Relaxed point defects in CuInSTe (Cc)

Each is one defect in a periodic cell, named by the atoms that it adds and removes. Nearby atoms may have rearranged, and its site needn't be the most stable one. Unless it was free, the lattice is the bulk crystal's, which may come from another functional.

In in place of one S atom (Cu12In13S11Te12, charge +2, atomic moments summing to 0.7 μB), relaxed in r2SCAN+rVV10:
48
Lattice="4.1247 8.2582 -5.8623 -4.1247 8.2582 5.8623 8.2629 4.1291 5.8734" pbc="T T T"
In 2.274 11.285 -2.906
Te 3.983 7.046 -1.472
S 4.298 11.454 -1.466
Te 8.083 11.217 -1.442
In 0.129 5.321 -0.07
Cu 3.921 4.899 -0.013
Cu 8.062 9.102 0.026
In 4.266 9.384 -0.02
Cu 3.929 13.196 -0.043
In 8.509 13.507 0.037
In 0.179 13.643 0.109
Te 2.072 1.218 1.446
S 2.13 5.039 1.405
Te 1.886 9.472 1.431
Te 6.046 13.639 1.387
Te 5.962 5.225 1.51
S 6.294 9.201 1.457
Te 10.146 9.497 1.474
S 2.237 13.331 1.481
S 10.491 13.355 1.551
In 2.152 7.091 2.834
Cu 1.909 3.347 2.91
Cu 6.02 7.455 2.858
In -1.933 11.29 2.927
In 6.335 11.265 2.908
Cu 1.798 11.618 2.892
In 2.224 15.398 2.924
Cu 10.143 11.61 2.971
Cu 6.015 15.282 3.285
Te -0.208 7.005 4.283
S 4.238 7.175 4.265
Te 3.927 11.248 4.332
Te 8.072 7.093 4.393
S 0.093 11.461 4.368
S 8.34 11.522 4.383
Te 8.195 15.407 4.489
S 4.186 15.569 4.501
Cu 4.41 9.021 5.436
In 0.286 9.336 5.726
Cu 8.035 13.184 5.896
Cu 8.138 5.055 6.004
In 4.21 13.507 5.956
S 6.278 13.365 7.334
In 2.635 8.909 7.41
Te 5.976 9.512 7.357
Cu 5.941 11.685 8.812
In 2.329 11.257 9.019
S 4.358 11.591 10.443

In in place of one Te atom (Cu12In13S12Te11, charge +1), loosely relaxed in r2SCAN+rVV10:
48
Lattice="4.1247 8.2582 -5.8623 -4.1247 8.2582 5.8623 8.2629 4.1291 5.8734" pbc="T T T"
In 2.176 11.262 -2.917
Te 8.103 11.145 -1.533
S 4.236 11.432 -1.465
Te 3.935 7.05 -1.424
Cu 4 13.244 -0.083
Cu 4.018 4.885 -0.011
In 0.161 5.311 0.041
Cu 8.059 8.96 -0.045
In 4.348 9.358 0.035
In 0.166 13.472 0.014
In 8.385 13.503 -0.017
In 1.828 1.549 1.274
S 2.249 5.072 1.442
Te 10.14 9.433 1.433
Te 1.939 9.48 1.422
S 2.253 13.421 1.371
Te 6.108 5.304 1.463
S 6.384 9.134 1.512
S 10.378 13.29 1.539
Te 6.045 13.566 1.452
Cu 2.06 11.681 2.775
In 2.02 15.565 2.77
In 6.395 11.227 2.924
In -1.788 11.254 2.893
Cu 5.989 15.756 2.903
In 2.278 7.186 2.966
Cu 6.063 7.395 2.961
Cu 10.14 11.525 2.96
Cu 1.843 3.613 3.059
S 0.293 11.601 4.212
S 4.146 15.608 4.244
Te -0.086 7.211 4.434
S 4.324 7.325 4.433
Te 4.028 11.222 4.372
S 8.39 11.44 4.425
Te 8.059 15.308 4.382
Te 8.275 7.001 4.533
Cu 7.822 4.817 5.838
In 4.31 13.609 5.779
Cu 3.996 9.07 5.855
In 0.182 9.691 5.87
Cu 8.083 13.173 5.878
S 2.236 9.2 7.298
S 6.314 13.334 7.317
Te 6.058 9.472 7.355
In 2.292 11.215 8.772
Cu 6.08 11.626 8.815
S 4.303 11.432 10.299

In in place of one Te atom (Cu12In13S12Te11, charge +3), relaxed in r2SCAN+rVV10:
48
Lattice="4.1247 8.2582 -5.8623 -4.1247 8.2582 5.8623 8.2629 4.1291 5.8734" pbc="T T T"
In 2.175 11.267 -2.918
Te 4.001 7.101 -1.544
Te 8.103 11.106 -1.485
S 4.279 11.393 -1.53
Cu 4.001 4.983 -0.005
In 0.124 5.313 0.029
Cu 8.08 8.926 0.022
In 4.361 9.368 0.047
Cu 3.993 13.122 -0.029
In 0.127 13.476 -0.003
In 8.392 13.481 0.004
In 1.659 1.545 1.326
S 2.228 5.09 1.417
Te 1.939 9.443 1.432
S 2.214 13.261 1.394
Te 6.086 5.323 1.469
S 6.373 9.129 1.523
Te 10.151 9.435 1.461
S 10.422 13.28 1.543
Te 6.043 13.544 1.461
In 6.376 11.217 2.938
In -1.822 11.251 2.899
Cu 1.948 11.579 2.893
In 2.24 15.289 2.877
Cu 6.043 15.71 2.919
Cu 1.92 3.605 3.039
In 2.268 7.157 2.983
Cu 6.038 7.408 2.979
Cu 10.128 11.532 2.973
S 4.257 15.574 4.33
Te -0.163 7.086 4.434
Te 4.007 11.184 4.404
S 0.19 11.527 4.392
S 8.389 11.451 4.428
Te 8.09 15.285 4.408
Te 8.222 7.028 4.491
S 4.298 7.304 4.453
Cu 7.788 4.847 5.774
In 0.318 9.454 5.819
Cu 3.969 9.04 5.886
Cu 8.089 13.161 5.894
In 4.326 13.533 5.852
S 6.346 13.326 7.346
S 2.243 9.18 7.366
Te 6.034 9.486 7.37
In 2.25 11.261 8.796
Cu 6.042 11.634 8.821
S 4.288 11.43 10.297

In in place of one Te atom (Cu12In13S12Te11, charge -1), relaxed in r2SCAN+rVV10:
48
Lattice="4.1247 8.2582 -5.8623 -4.1247 8.2582 5.8623 8.2629 4.1291 5.8734" pbc="T T T"
In 2.264 11.233 -2.98
Te 8.057 11.101 -1.595
Te 4.073 7.048 -1.548
S 4.21 11.498 -1.393
Cu 4 4.919 -0.081
In 4.313 9.325 -0.054
In 8.322 13.455 -0.073
In 0.211 5.296 -0.02
Cu 8.102 8.995 -0.02
Cu 3.917 13.256 0.016
In 0.23 13.519 0.024
S 2.264 5.155 1.422
Te 6.083 5.276 1.431
S 6.345 9.17 1.438
Te 10.196 9.448 1.426
Te 1.958 9.488 1.425
S 10.336 13.284 1.438
In 1.528 1.642 1.469
S 2.212 13.395 1.482
Te 6.026 13.556 1.468
In 2.39 15.727 2.694
Cu 6.011 7.433 2.866
In 6.382 11.213 2.92
In -1.777 11.252 2.909
Cu 10.193 11.559 2.942
Cu 1.967 11.655 2.883
Cu 6.058 15.74 2.943
In 2.203 7.199 2.961
Cu 1.782 3.734 3.075
Te 8.152 7.103 4.311
S 0.231 11.479 4.314
S 4.286 7.28 4.373
Te 4.021 11.17 4.388
S 8.41 11.464 4.386
Te 8.167 15.33 4.382
S 4.328 15.514 4.424
Te -0.096 7.175 4.47
Cu 7.807 4.957 5.718
Cu 4.003 8.998 5.843
Cu 8.111 13.175 5.873
In 4.362 13.509 5.864
In -0.045 9.562 6.143
S 2.267 9.161 7.31
Te 6.097 9.453 7.309
S 6.372 13.296 7.358
In 2.292 11.188 8.757
Cu 6.094 11.577 8.84
S 4.301 11.469 10.293

In in place of one Te atom (Cu12In13S12Te11, charge -3), relaxed in r2SCAN+rVV10:
48
Lattice="4.1247 8.2582 -5.8623 -4.1247 8.2582 5.8623 8.2629 4.1291 5.8734" pbc="T T T"
Cu 1.988 7.397 -2.752
In 2.346 11.307 -2.784
Te 7.841 10.766 -1.991
Te 4.157 7.031 -1.423
S 4.267 11.621 -1.214
Cu 8.145 8.986 -0.103
Cu 3.982 4.887 0.015
In 0.134 5.297 0.023
In 4.326 9.379 -0.03
In 0.251 13.545 0.116
Cu 4.079 13.416 0.183
Te 6.437 13.581 1.243
In 1.347 1.574 1.42
S 2.188 5.198 1.447
S 6.4 9.209 1.395
Te 1.92 9.522 1.393
Te 6.11 5.228 1.476
Te 10.161 9.516 1.451
S 2.274 13.39 1.536
S 10.471 13.361 1.821
In 2.388 15.754 2.68
Cu 5.995 7.509 2.819
In 6.434 11.337 2.799
Cu 6.092 15.648 2.82
Cu 1.953 11.636 2.925
Cu 1.605 3.649 2.956
In 2.163 7.253 2.959
In -1.857 11.301 2.952
S 4.249 7.341 4.263
Te 4.085 11.154 4.329
S 0.184 11.496 4.33
Te 8.08 7.094 4.363
S 8.37 11.468 4.443
Te 8.139 15.417 4.423
S 4.382 15.455 4.36
Te -0.13 7.213 4.466
In 4.809 4.947 5.347
Cu 7.507 4.894 5.72
Cu 4.025 8.977 5.799
In 4.337 13.479 5.826
Cu 8.042 13.228 5.871
In -0.143 9.574 6.211
S 2.263 9.104 7.203
Te 6.043 9.447 7.374
S 6.318 13.333 7.388
In 2.223 11.063 8.762
Cu 6.024 11.608 8.877
S 4.222 11.452 10.326

In in place of one Te atom (Cu12In13S12Te11, charge +2, atomic moments summing to 0.7 μB), loosely relaxed in r2SCAN+rVV10:
48
Lattice="4.1247 8.2582 -5.8623 -4.1247 8.2582 5.8623 8.2629 4.1291 5.8734" pbc="T T T"
In 2.176 11.275 -2.925
Te 3.968 7.089 -1.492
Te 8.105 11.146 -1.526
S 4.262 11.424 -1.511
Cu 4.004 13.194 -0.071
Cu 4.008 4.955 -0.022
In 0.138 5.322 0.03
Cu 8.061 8.964 -0.039
In 4.355 9.375 0.027
In 0.15 13.487 -0.005
In 8.392 13.506 -0.012
In 1.778 1.55 1.297
S 2.239 5.107 1.419
Te 10.14 9.446 1.429
Te 1.939 9.473 1.412
S 2.241 13.363 1.366
Te 6.048 13.562 1.445
Te 6.095 5.328 1.461
S 6.378 9.145 1.505
S 10.396 13.291 1.542
Cu 2.021 11.648 2.813
In 2.125 15.468 2.793
In 6.385 11.234 2.921
In -1.795 11.271 2.888
Cu 6.01 15.736 2.901
Cu 1.884 3.63 3.037
In 2.274 7.196 2.972
Cu 6.056 7.42 2.967
Cu 10.132 11.529 2.965
S 0.262 11.588 4.281
S 4.192 15.601 4.271
Te -0.117 7.163 4.425
S 4.314 7.328 4.437
Te 4.02 11.208 4.384
S 8.386 11.455 4.421
Te 8.073 15.311 4.387
Te 8.256 7.013 4.51
Cu 7.82 4.834 5.826
In 0.224 9.594 5.848
In 4.316 13.585 5.803
Cu 3.981 9.062 5.872
Cu 8.081 13.178 5.878
S 2.231 9.197 7.324
S 6.327 13.346 7.325
Te 6.043 9.493 7.364
In 2.277 11.246 8.773
Cu 6.064 11.647 8.814
S 4.298 11.447 10.295

In in place of one Te atom (Cu12In13S12Te11, charge -2, atomic moments summing to 0.5 μB), loosely relaxed in r2SCAN+rVV10:
48
Lattice="4.1247 8.2582 -5.8623 -4.1247 8.2582 5.8623 8.2629 4.1291 5.8734" pbc="T T T"
In 2.341 11.217 -2.958
Te 8.008 11.067 -1.657
Te 4.074 7.07 -1.527
S 4.256 11.544 -1.348
Cu 4.007 4.929 -0.07
In 4.321 9.363 -0.056
In 8.398 13.394 -0.126
In 0.201 5.293 -0.004
Cu 8.091 9.004 -0.03
In 0.229 13.534 0.03
Cu 3.925 13.275 0.058
In 1.497 1.583 1.441
S 2.258 5.189 1.423
Te 6.091 5.264 1.446
S 6.344 9.183 1.446
Te 1.957 9.506 1.419
Te 10.182 9.455 1.429
Te 6.086 13.564 1.44
S 10.357 13.289 1.461
S 2.205 13.392 1.502
In 2.387 15.737 2.674
Cu 6.007 7.443 2.868
In 6.384 11.241 2.91
In -1.805 11.261 2.922
Cu 1.96 11.649 2.9
Cu 6.061 15.727 2.928
Cu 1.764 3.653 2.98
In 2.19 7.209 2.963
Cu 10.193 11.566 2.96
Te 8.13 7.107 4.326
S 0.21 11.487 4.319
S 4.277 7.279 4.362
Te 4.026 11.17 4.391
S 8.4 11.469 4.402
Te 8.187 15.356 4.369
S 4.332 15.514 4.42
Te -0.11 7.183 4.485
Cu 7.833 4.928 5.734
Cu 4.014 8.99 5.842
Cu 8.104 13.203 5.866
In 4.362 13.515 5.865
In -0.083 9.575 6.175
S 2.263 9.138 7.279
Te 6.095 9.439 7.326
S 6.369 13.299 7.367
In 2.276 11.146 8.756
Cu 6.084 11.571 8.841
S 4.278 11.461 10.277

In in place of one Te atom (Cu12In13S12Te11, charge -4, atomic moments summing to 0.7 μB), loosely relaxed in r2SCAN+rVV10:
48
Lattice="4.1247 8.2582 -5.8623 -4.1247 8.2582 5.8623 8.2629 4.1291 5.8734" pbc="T T T"
Cu 1.988 7.388 -2.728
In 2.258 11.339 -2.741
Te 7.776 10.746 -2.058
Te 4.154 7.023 -1.404
S 4.195 11.657 -1.206
Cu 8.148 9.016 -0.162
In 4.345 9.41 -0.061
Cu 3.992 4.89 0.038
In 0.071 5.346 0.034
Cu 4.108 13.46 0.201
In 0.296 13.685 0.15
Te 6.482 13.565 1.218
In 1.457 1.55 1.405
S 2.149 5.177 1.422
S 6.395 9.196 1.385
Te 1.926 9.528 1.372
Te 10.146 9.554 1.43
Te 6.098 5.101 1.561
S 2.31 13.375 1.575
S 10.404 13.389 1.9
In 2.389 15.736 2.694
Cu 6.011 7.446 2.763
In 6.426 11.325 2.779
Cu 6.055 15.634 2.795
Cu 1.516 3.61 2.931
In 2.217 7.238 2.915
In -1.87 11.334 2.928
Cu 1.976 11.613 2.94
S 4.29 7.283 4.217
Te 4.103 11.126 4.337
S 0.18 11.524 4.302
Te 8.064 7.144 4.355
Te -0.098 7.155 4.382
S 8.344 11.508 4.446
S 4.367 15.435 4.366
Te 8.066 15.518 4.469
In 4.875 4.841 5.266
Cu 4.001 8.889 5.763
In 4.246 13.463 5.85
Cu 7.532 5.04 5.851
Cu 8.028 13.297 5.854
In -0.136 9.529 6.087
S 2.161 8.993 7.047
Te 5.949 9.46 7.376
S 6.293 13.37 7.363
In 2.372 10.809 8.936
Cu 6.04 11.645 8.86
S 4.533 11.684 10.613

In in place of one Cu atom (Cu11In13S12Te12, charge +2), loosely relaxed in r2SCAN+rVV10:
48
Lattice="4.1247 8.2582 -5.8623 -4.1247 8.2582 5.8623 8.2629 4.1291 5.8734" pbc="T T T"
In 2.23 11.126 -2.847
Te 3.976 7.066 -1.471
Te 8.074 11.165 -1.483
S 4.265 11.439 -1.444
In 0.275 5.25 -0.098
Cu 3.933 4.924 -0.01
Cu 8.075 9.035 0.007
In 4.318 9.381 0.013
Cu 3.926 13.148 0.004
In 8.424 13.427 0.049
In 0.162 13.529 0.018
Te 6.039 5.307 1.431
Te 1.922 9.465 1.443
Te 6.03 13.57 1.436
Te 1.891 1.188 1.498
S 2.208 5.048 1.472
S 6.341 9.174 1.479
Te 10.166 9.453 1.452
S 2.19 13.324 1.465
S 10.47 13.307 1.462
Cu 1.86 3.347 2.928
In 2.162 7.122 2.868
Cu 6.077 7.431 2.901
In 6.49 11.239 2.872
In -1.885 11.269 2.913
Cu 1.802 11.6 2.883
Cu 10.161 11.592 2.918
In 2.227 15.358 2.951
Cu 6.013 15.662 2.951
S 4.285 7.196 4.31
Te 4.01 11.359 4.255
Te 8.131 7.034 4.396
Te -0.127 7.07 4.434
S 0.122 11.468 4.402
S 8.428 11.475 4.414
Te 8.101 15.327 4.405
S 4.262 15.584 4.405
In 0.068 9.438 5.85
Cu 8.103 4.903 5.888
In 4.065 9.141 5.878
Cu 8.091 13.18 5.874
In 4.331 13.614 5.945
S 6.361 13.327 7.348
S 2.077 9.204 7.424
Te 6.254 9.469 7.484
In 2.242 11.328 8.887
Cu 6.043 11.694 8.87
S 4.291 11.453 10.29

In in place of one Cu atom (Cu11In13S12Te12, charge +1, atomic moments summing to 0.6 μB), loosely relaxed in r2SCAN+rVV10:
48
Lattice="4.1247 8.2582 -5.8623 -4.1247 8.2582 5.8623 8.2629 4.1291 5.8734" pbc="T T T"
In 2.24 11.132 -2.848
Te 3.98 7.061 -1.469
Te 8.058 11.161 -1.462
S 4.273 11.436 -1.429
In 0.249 5.239 -0.091
Cu 3.938 4.916 -0.017
Cu 8.083 9.04 0.018
In 4.328 9.378 0.024
Cu 3.933 13.151 0.007
In 8.42 13.445 0.035
In 0.169 13.53 -0.002
S 2.199 5.017 1.444
Te 6.055 5.295 1.401
Te 1.917 9.469 1.442
Te 6.029 13.586 1.445
Te 1.883 1.194 1.495
S 6.352 9.175 1.491
Te 10.173 9.454 1.451
S 2.186 13.325 1.459
S 10.466 13.302 1.472
In 2.149 7.096 2.836
Cu 1.863 3.346 2.932
Cu 6.083 7.405 2.866
In -1.89 11.271 2.92
In 6.467 11.254 2.878
Cu 1.803 11.604 2.882
Cu 10.161 11.588 2.928
In 2.231 15.363 2.941
Cu 6.009 15.681 2.952
S 4.265 7.116 4.219
Te 4.003 11.394 4.257
Te 8.115 7.027 4.387
Te -0.129 7.074 4.436
S 0.12 11.462 4.397
S 8.421 11.47 4.419
Te 8.094 15.321 4.4
S 4.255 15.609 4.405
Cu 8.098 4.912 5.895
In 4.087 9.074 5.874
In 0.097 9.432 5.867
Cu 8.094 13.179 5.873
In 4.346 13.618 5.919
S 6.365 13.333 7.352
S 2.065 9.244 7.471
Te 6.32 9.49 7.558
In 2.22 11.347 8.902
Cu 6.04 11.723 8.888
S 4.281 11.47 10.296
